Relaxed point defects in SnNbO4 (Cm)

Each is one defect in a periodic cell, named by the atoms that it adds and removes. Nearby atoms may have rearranged, and its site needn't be the most stable one. Unless it was free, the lattice is the bulk crystal's, which may come from another functional.

One interstitial Ag atom (AgNb12O48Sn12, charge +1), loosely relaxed in r2SCAN:
73
Lattice="6.3296 -5.7474 6.2455 6.3296 5.7474 6.2455 -6.8898 -5.7474 6.2954" pbc="T T T"
O 1.172 -1.912 2.936
Sn -1.102 -1.932 3.173
Nb 1.711 -0.005 3.157
O 3.595 0.006 3.744
O 1.582 -3.845 5.101
O 1.643 -0.032 5.107
O -0.95 -2.042 5.194
O -2.932 -3.836 5.841
O 3.667 -1.935 5.773
O 3.694 1.913 5.793
Nb 3.493 -3.834 6.005
Nb 3.572 -0.032 5.963
Sn 6.348 -5.726 6.289
Sn -0.213 -3.833 6.269
Sn 6.358 -1.947 6.294
O -1.834 -5.87 7.528
O 4.787 -3.826 7.513
O -1.828 -1.809 7.528
O 4.775 -0.051 7.505
O 4.783 3.877 7.502
O -4.425 -5.684 7.627
O 2.238 -3.845 7.577
O 2.224 0.024 7.596
O 0.866 -5.746 9.181
O 0.862 -1.926 9.177
O 7.494 -0.007 9.17
Nb 1.489 -7.655 9.325
Nb 1.446 -3.836 9.297
O 7.455 -3.83 9.254
Nb 1.485 -0.014 9.324
O 5.908 1.915 9.339
Nb 8.08 1.914 9.303
O -0.687 -7.683 9.395
Sn -1.357 -5.767 9.446
Sn 5.22 -3.832 9.438
Sn -1.356 -1.911 9.446
Nb 8.038 -1.909 9.406
Sn 5.226 0.016 9.42
O 5.87 -5.764 9.483
O -0.742 -3.84 9.547
O 5.866 -1.901 9.505
O 3.256 -3.835 10.009
O 9.925 -1.931 9.99
O 9.9 1.911 10.006
O 3.283 -7.681 10.055
O 3.279 0.023 10.052
O 1.279 -7.597 11.393
O 1.336 -3.836 11.357
O 7.979 -1.863 11.354
O 1.28 -0.087 11.392
O 5.372 0.129 11.441
O -1.243 -9.569 11.486
O -1.25 -5.821 11.485
O 5.254 -3.848 11.459
O -1.244 -1.868 11.485
O 3.526 -5.781 12.027
O 3.535 -1.888 12.015
O 10.039 0.014 12.017
Nb 3.209 -3.834 12.235
Nb 9.906 -1.891 12.206
Nb 3.08 -7.698 12.326
Nb 3.078 0.03 12.32
Sn -0.491 -3.837 12.491
Sn 5.747 -5.978 12.569
Sn 5.737 -1.684 12.568
Ag 7.467 -3.827 12.733
O 1.894 -3.832 13.83
O 4.448 -3.829 13.786
O 8.559 -1.95 13.842
O 1.912 -7.725 13.876
O 7.251 -3.835 15.519
O 5.635 -5.735 15.657
Sn 4.961 -3.834 15.701

One interstitial Ag atom (AgNb12O48Sn12, charge +3), loosely relaxed in r2SCAN:
73
Lattice="6.3296 -5.7474 6.2455 6.3296 5.7474 6.2455 -6.8898 -5.7474 6.2954" pbc="T T T"
O 1.169 -1.951 3.021
Sn -1.057 -1.958 3.143
Nb 1.714 -0.05 3.32
O 3.583 0.103 3.746
O 1.639 -3.858 5.127
O -0.988 -2.253 5.212
O 1.742 -0.277 5.254
O 3.928 -1.958 5.799
O -3.144 -3.904 5.867
Nb 3.469 -3.825 5.921
O 3.838 1.955 5.875
Nb 3.645 -0.019 6.024
Sn -0.511 -0.345 6.195
Sn 6.136 -5.728 6.257
Sn -0.128 -3.937 6.294
O 5.176 -4.314 7.469
O -1.85 -1.878 7.489
O 4.804 -0.097 7.549
O 5.084 4.328 7.466
O -4.994 -5.813 7.568
O -2.154 -5.755 7.603
O 2.501 -3.729 7.585
O 2.291 0.169 7.655
O 0.858 -5.707 9.057
O 0.907 -1.905 9.131
O 7.57 -0.028 9.248
O 5.912 1.875 9.216
Nb 8.112 1.883 9.228
Nb 1.486 -7.614 9.313
Nb 1.488 -3.805 9.252
O 5.916 -1.918 9.318
Nb 8.085 -1.926 9.336
Nb 1.473 0.019 9.324
Sn -1.356 -5.703 9.441
Sn 5.301 -3.87 9.424
O 7.503 -3.886 9.396
Sn -1.35 -1.869 9.408
O -0.714 -7.63 9.535
Sn 5.198 -0.011 9.481
O -0.717 -3.785 9.6
O 5.89 -5.804 9.913
O 9.912 2.005 9.949
O 3.327 -7.721 10.041
O 3.33 -3.867 9.967
O 9.934 -1.989 9.983
O 3.204 -0.017 10.185
O 1.354 -7.44 11.32
O 1.401 -3.843 11.265
O -1.231 -9.74 11.439
O 5.262 -3.565 11.446
O 7.985 -1.895 11.405
O 1.009 0.005 11.411
O -1.232 -5.733 11.497
O -1.225 -1.709 11.451
O 5.526 0.105 11.452
O 10.097 0.019 11.908
O 3.641 -5.774 12.012
O 3.398 -1.825 12.092
Nb 3.145 -7.782 12.25
Nb 3.273 -3.863 12.174
Nb 9.821 -1.879 12.183
Sn -0.449 -3.776 12.408
Sn -0.505 -7.676 12.481
Nb 2.784 -0.039 12.455
Sn 5.711 -1.703 12.598
Ag 7.436 -3.858 12.755
O 4.453 -3.709 13.75
O 1.86 -7.742 13.844
O 1.872 -3.914 13.773
O 8.76 -1.953 13.871
O 5.644 -5.714 15.459
O 7.23 -3.764 15.492
Sn 4.979 -3.81 15.646

One interstitial Ag atom (AgNb12O48Sn12, atomic moments summing to 0.9 μB), loosely relaxed in r2SCAN:
73
Lattice="6.3296 -5.7474 6.2455 6.3296 5.7474 6.2455 -6.8898 -5.7474 6.2954" pbc="T T T"
O 1.158 -1.928 2.94
Nb 1.714 -0.002 3.134
Sn -1.102 -1.934 3.175
O 3.59 0.036 3.751
O 1.575 -3.896 5.102
O 1.64 -0.035 5.11
O -0.97 -2.068 5.203
O 3.678 -1.969 5.752
O -3.049 -3.827 5.924
O 3.662 1.931 5.858
Nb 3.481 -3.843 6.025
Nb 3.554 -0.036 5.965
Sn 6.318 -5.727 6.269
Sn -0.204 -3.843 6.285
Sn 6.36 -1.933 6.287
O -1.826 -5.877 7.523
O 4.772 -3.841 7.527
O -1.825 -1.786 7.531
O 4.773 -0.082 7.506
O 4.783 3.925 7.51
O -4.408 -5.748 7.633
O 2.22 -3.873 7.572
O 2.225 -0.014 7.598
O 0.845 -5.737 9.18
O 7.458 -3.823 9.215
O 0.851 -1.944 9.161
O 7.468 0.003 9.165
Nb 1.482 -7.654 9.335
Nb 1.437 -3.839 9.314
Nb 1.474 -0.019 9.331
O 5.893 1.915 9.333
Nb 8.078 1.914 9.3
O -0.691 -7.683 9.383
Sn -1.365 -5.768 9.441
Sn 5.227 -3.831 9.444
Sn -1.363 -1.914 9.449
Nb 8.042 -1.906 9.388
Sn 5.222 0.016 9.413
O 5.867 -5.765 9.53
O -0.754 -3.842 9.527
O 5.86 -1.899 9.542
O 3.258 -3.821 10.004
O 9.921 -1.978 9.993
O 9.895 1.936 9.993
O 3.284 -7.73 10.061
O 3.279 0.038 10.058
O 1.285 -7.542 11.393
O 1.327 -3.854 11.358
O 7.981 -1.809 11.359
O 1.283 -0.114 11.392
O 5.33 0.143 11.447
O -1.192 -9.53 11.48
O -1.242 -5.818 11.479
O 5.274 -3.833 11.463
O -1.219 -1.907 11.483
O 10.208 0.038 11.913
O 3.567 -5.765 11.98
O 3.528 -1.919 12.024
Nb 3.211 -3.843 12.243
Nb 9.889 -1.874 12.214
Nb 3.101 -7.677 12.319
Nb 3.09 0.015 12.302
Sn 5.782 -5.959 12.539
Sn -0.513 -3.84 12.494
Sn 5.757 -1.703 12.545
Ag 7.499 -3.815 12.771
O 1.896 -3.85 13.824
O 4.456 -3.853 13.79
O 8.562 -1.875 13.845
O 1.925 -7.653 13.88
O 7.263 -3.831 15.487
O 5.629 -5.735 15.684
Sn 4.958 -3.831 15.708

One interstitial Ag atom (AgNb12O48Sn12, charge +2, atomic moments summing to 0.9 μB), loosely relaxed in r2SCAN:
73
Lattice="6.3296 -5.7474 6.2455 6.3296 5.7474 6.2455 -6.8898 -5.7474 6.2954" pbc="T T T"
O 1.135 -1.967 2.91
Sn -1.06 -1.946 3.176
Nb 1.778 -0.058 3.163
O 3.586 0.112 3.849
O 1.604 -3.934 5.118
O -0.948 -2.016 5.228
O 1.659 -0.318 5.192
O 3.913 -1.926 5.803
O -2.909 -3.854 5.941
O 3.767 1.948 5.905
Nb 3.434 -3.801 5.983
Nb 3.446 0.049 6.112
Sn -0.264 -0.064 6.204
Sn -0.231 -3.902 6.253
O 4.775 -4.221 7.53
O -1.786 -1.832 7.518
O 4.786 -0.114 7.532
O 4.897 4.179 7.508
O -1.879 -5.957 7.574
O 2.227 -3.661 7.573
O 2.185 0.16 7.639
O -4.435 -5.768 7.686
O 0.854 -5.721 9.11
O 5.943 -1.982 9.228
O 7.489 -0.05 9.248
O 7.545 -3.88 9.347
Nb 1.458 -3.795 9.347
O 0.91 -1.866 9.275
Nb 8.109 -1.94 9.311
Nb 8.067 1.876 9.269
Nb 1.439 -7.616 9.4
Sn 5.245 -3.858 9.443
O -0.716 -3.78 9.399
Sn -1.376 -1.87 9.442
Nb 1.436 0.055 9.439
Sn -1.381 -5.687 9.461
Sn 5.253 -0.084 9.457
O 5.87 1.851 9.489
O 5.934 -5.756 9.701
O -0.768 -7.615 9.809
O 3.324 -7.771 10.028
O 3.288 -3.854 10.025
O 9.902 -2.002 10.024
O 9.857 2.05 9.992
O 3.301 -0.01 10.071
O 1.298 -3.932 11.348
O 1.407 -7.452 11.366
O 7.888 -1.888 11.413
O 1.295 0.151 11.412
O -1.353 -9.732 11.48
O -1.198 -5.565 11.5
O 5.29 -3.577 11.476
O -1.186 -1.868 11.469
O 5.318 -0.223 11.503
O 10.082 -0.021 11.908
O 3.587 -5.739 12.021
O 3.048 -1.943 12.073
Nb 3.31 -7.655 12.227
Sn -0.7 -7.447 12.346
Nb 3.229 -3.846 12.262
Nb 9.684 -1.912 12.285
Nb 3.23 -0.073 12.275
Sn -0.478 -3.748 12.543
Sn 12.227 -0.072 12.538
Sn 6.111 -1.955 12.67
Ag 0.845 -9.598 12.983
O 1.931 -4.044 13.848
O 4.465 -3.642 13.794
O 1.947 -7.705 13.864
O 8.665 -1.932 13.886
O 7.157 -3.75 15.511
O 5.607 -5.706 15.607
Sn 4.932 -3.793 15.7
